Relaxed structures: Si0.9375Sn0.0625/Si on Si0.9375Sn0.0625(001)

Each layer is strained to the substrate's lattice, and an alloy is one quasirandom cell.

A superlattice of the two layers (Si94Sn2), relaxed in r2SCAN:
96
Lattice="7.7782 0 0 0 7.7782 0 0 0 32.6296" pbc="T T T"
Si 3.901 3.894 0.696
Si 7.764 3.89 0.707
Si 3.89 7.772 0.718
Si 7.775 7.776 0.728
Si 1.949 3.893 2.017
Si 5.827 3.893 2.076
Si 1.949 7.772 2.074
Si 5.827 7.772 2.082
Si 5.819 1.945 3.424
Si 1.957 1.975 3.377
Si 1.945 5.8 3.4
Si 5.83 5.831 3.446
Si 0.022 1.966 4.716
Si 3.864 1.966 4.777
Si 0.02 5.808 4.775
Si 3.864 5.809 4.783
Si 0.112 0.029 6.028
Si 3.769 0 6.079
Si 0.003 3.853 6.137
Si 3.885 3.885 6.184
Si 1.915 0.027 7.51
Sn 5.852 0.024 7.526
Si 1.921 3.867 7.52
Si 5.858 3.856 7.527
Si 1.828 5.835 8.814
Si 1.939 1.951 8.928
Si 5.96 5.707 8.928
Si 5.832 2.062 9.042
Si 0.022 1.969 10.336
Si 3.862 1.974 10.345
Si 0.034 5.81 10.328
Sn 3.865 5.815 10.331
Si 0.004 0.004 11.671
Si 0.037 3.886 11.719
Si 3.89 0.121 11.777
Si 3.86 3.777 11.828
Si 1.924 0.025 13.079
Si 5.859 0.025 13.073
Si 1.923 3.868 13.14
Si 5.86 3.869 13.081
Si 1.944 5.848 14.431
Si 5.836 5.838 14.409
Si 1.914 1.932 14.479
Si 5.867 1.944 14.456
Si 3.896 1.94 15.782
Si 7.774 1.94 15.839
Si 3.895 5.84 15.774
Si 7.774 5.841 15.78
Si -0.001 3.903 17.149
Si 3.892 3.892 17.127
Si 3.896 7.777 17.138
Si 7.773 7.766 17.16
Si 1.95 3.896 18.488
Si 5.83 3.896 18.492
Si 1.951 7.773 18.492
Si 5.829 7.773 18.502
Si 1.947 1.946 19.836
Si 5.833 1.947 19.84
Si 1.951 5.833 19.846
Si 5.829 5.832 19.851
Si 0.001 1.946 21.188
Si 3.889 1.946 21.191
Si 0.001 5.833 21.192
Si 3.889 5.833 21.202
Si 0.001 0.001 22.54
Si 3.889 0.003 22.545
Si 0.001 3.889 22.542
Si 3.889 3.887 22.546
Si 1.944 0.001 23.893
Si 5.835 0.001 23.893
Si 1.944 3.888 23.893
Si 5.835 3.888 23.893
Si 1.944 1.945 25.243
Si 5.834 1.945 25.244
Si 1.944 5.833 25.241
Si 5.834 5.834 25.243
Si 0.001 1.945 26.593
Si 3.888 1.945 26.593
Si 0.001 5.833 26.592
Si 3.888 5.833 26.593
Si 0.002 0 27.94
Si 3.887 0 27.941
Si 0.001 3.888 27.944
Si 3.888 3.889 27.945
Si 1.943 0.001 29.294
Si 5.834 0.001 29.284
Si 1.943 3.888 29.297
Si 5.834 3.888 29.294
Si 1.943 1.943 30.649
Si 5.834 1.939 30.639
Si 1.942 5.835 30.645
Si 5.836 5.839 30.634
Si 3.894 1.939 31.993
Si 7.772 1.939 31.997
Si 3.894 5.838 31.983
Si 7.772 5.838 31.994
